Relaxed structures: GaAs/In0.5Al0.5As0.625P0.375 on In0.5Al0.5As0.3125P0.6875(110)

Each layer is strained to the substrate's lattice, and an alloy is one quasirandom cell.

Bulk In0.5Al0.5As0.625P0.375, strained in its (110) plane (8 Al, 10 As, 8 In and 6 P atoms), relaxed in r2SCAN+rVV10:
32
Lattice="8.1133 0 0 0 11.474 0 0 0 8.2378" pbc="T T T"
P 5.951 4.307 0.903
P 2.048 9.915 0.912
P 2.146 4.418 1.008
In 8.076 5.722 0.98
Al 4.082 5.755 0.951
P 6.065 9.807 1.017
In 8.081 11.341 0.981
In 4.092 11.399 0.953
As 0.003 1.428 3.052
In 2.079 2.969 3.073
In 6.039 2.97 3.072
As 4.169 7.042 3.062
In 2.077 8.595 3.083
Al 6.041 8.587 3.065
As 4.059 1.308 3.171
As 8.009 7.166 3.166
Al 4.097 0.008 5.226
As 2.037 4.524 5.163
Al 4.087 5.849 5.224
Al 8.075 5.81 5.19
As 5.959 9.911 5.164
In 8.076 11.44 5.19
As 6.066 4.404 5.278
As 2.15 10.029 5.284
P 4.171 1.428 7.123
As 0.002 7.286 7.125
As 8.009 1.545 7.242
In 2.106 2.916 7.215
Al 6.008 2.913 7.23
P 4.06 7.165 7.235
Al 6.012 8.548 7.234
Al 2.107 8.553 7.233

A superlattice of the two layers (16 Al, 52 As, 32 Ga, 16 In and 12 P atoms), relaxed in r2SCAN:
128
Lattice="8.1133 0 0 0 11.474 0 0 0 32.3377" pbc="T T T"
Ga 4.075 0.017 0.926
As 6.072 10.034 0.937
As 2.045 10.065 0.943
As 6.06 4.339 0.964
Ga 4.068 5.806 0.953
Ga 8.096 5.757 0.974
Ga 8.1 11.448 0.996
As 2.045 4.411 1.065
As 4.057 1.466 2.92
Ga 6.082 2.889 2.949
As 8.108 7.219 2.949
Ga 2.03 8.641 2.949
As 0 1.464 2.956
Ga 2.032 2.89 2.981
As 4.062 7.229 2.953
Ga 6.083 8.637 2.958
Ga 0.001 0.033 4.948
Ga 4.056 0.024 4.916
As 6.086 4.339 4.932
Ga 0 5.762 4.928
Ga 4.057 5.757 4.927
As 2.025 10.082 4.938
As 6.088 10.088 4.941
As 2.027 4.339 4.959
As 0 1.481 6.926
As 4.057 1.475 6.904
Ga 2.031 2.895 6.939
Ga 6.083 2.896 6.922
As -0.001 7.212 6.909
As 4.058 7.209 6.915
Ga 2.03 8.628 6.921
Ga 6.084 8.63 6.925
Ga 4.058 0.025 8.889
Ga 8.112 0.022 8.897
As 2.03 4.351 8.917
As 6.084 4.35 8.905
Ga -0.001 5.767 8.893
Ga 4.057 5.772 8.911
As 2.03 10.083 8.903
As 6.084 10.08 8.916
As -0.001 1.474 10.873
As 4.058 1.479 10.868
Ga 2.028 2.894 10.894
Ga 6.086 2.896 10.887
As 0 7.228 10.866
As 4.056 7.23 10.896
Ga 2.028 8.648 10.9
Ga 6.086 8.647 10.92
Ga 0 5.771 12.833
Ga 0 0.046 12.866
Ga 4.057 0.039 12.852
As 2.029 4.357 12.868
As 6.084 4.362 12.862
Ga 4.056 5.772 12.872
As 2.033 10.097 12.891
As 6.081 10.095 12.924
As 4.062 1.507 14.81
As 8.11 1.544 14.806
As 0.001 7.251 14.775
Ga 2.046 2.927 14.864
Ga 6.069 2.926 14.853
As 4.058 7.175 14.889
Ga 2.046 8.608 14.856
Ga 6.07 8.604 14.901
P 2.13 4.309 16.781
P 5.983 4.279 16.79
Al 4.07 5.669 16.85
P 2.027 9.903 16.813
In 8.092 11.373 16.84
In 8.101 5.693 16.869
P 6.084 9.827 16.931
In 4.074 11.373 16.883
As 0.001 1.409 18.941
In 2.077 2.941 18.918
As 4.164 6.992 18.942
Al 6.042 8.544 18.938
In 6.039 2.943 18.96
In 2.074 8.553 18.964
As 4.057 1.287 19.091
As 8.012 7.125 19.057
As 2.039 4.489 21.02
As 5.953 9.865 21.039
Al 4.085 5.818 21.111
Al 8.076 5.772 21.081
Al 4.097 11.445 21.13
In 8.073 11.392 21.062
As 6.064 4.373 21.167
As 2.152 9.99 21.163
P 4.173 1.39 23.025
As 0.003 7.246 23.017
As 8.007 1.502 23.116
In 2.103 2.875 23.072
Al 6.009 2.877 23.113
P 4.058 7.131 23.119
Al 2.106 8.52 23.115
Al 6.012 8.51 23.11
P 5.953 4.269 25.022
P 2.048 9.878 25.032
P 2.146 4.373 25.11
Al 4.08 5.71 25.061
In 8.079 5.683 25.111
P 6.067 9.773 25.123
In 8.084 11.311 25.107
In 4.091 11.365 25.095
As 0.004 1.398 27.185
In 2.08 2.939 27.186
In 6.038 2.937 27.191
As 4.171 6.993 27.171
In 2.077 8.542 27.19
Al 6.042 8.537 27.152
As 4.058 1.275 27.315
As 8.008 7.118 27.307
As 5.961 9.869 29.227
As 2.038 4.487 29.283
Al 4.088 5.815 29.34
Al 8.074 5.773 29.346
In 8.073 11.393 29.316
As 6.065 4.358 29.404
As 2.145 9.986 29.377
Al 4.096 11.438 29.369
P 4.165 1.362 31.295
Al 6.022 2.849 31.343
In 2.094 2.853 31.313
P 4.058 7.174 31.321
As 8.112 7.21 31.329
Al 2.089 8.544 31.34
Al 6.025 8.542 31.299
As 8.015 1.452 31.407
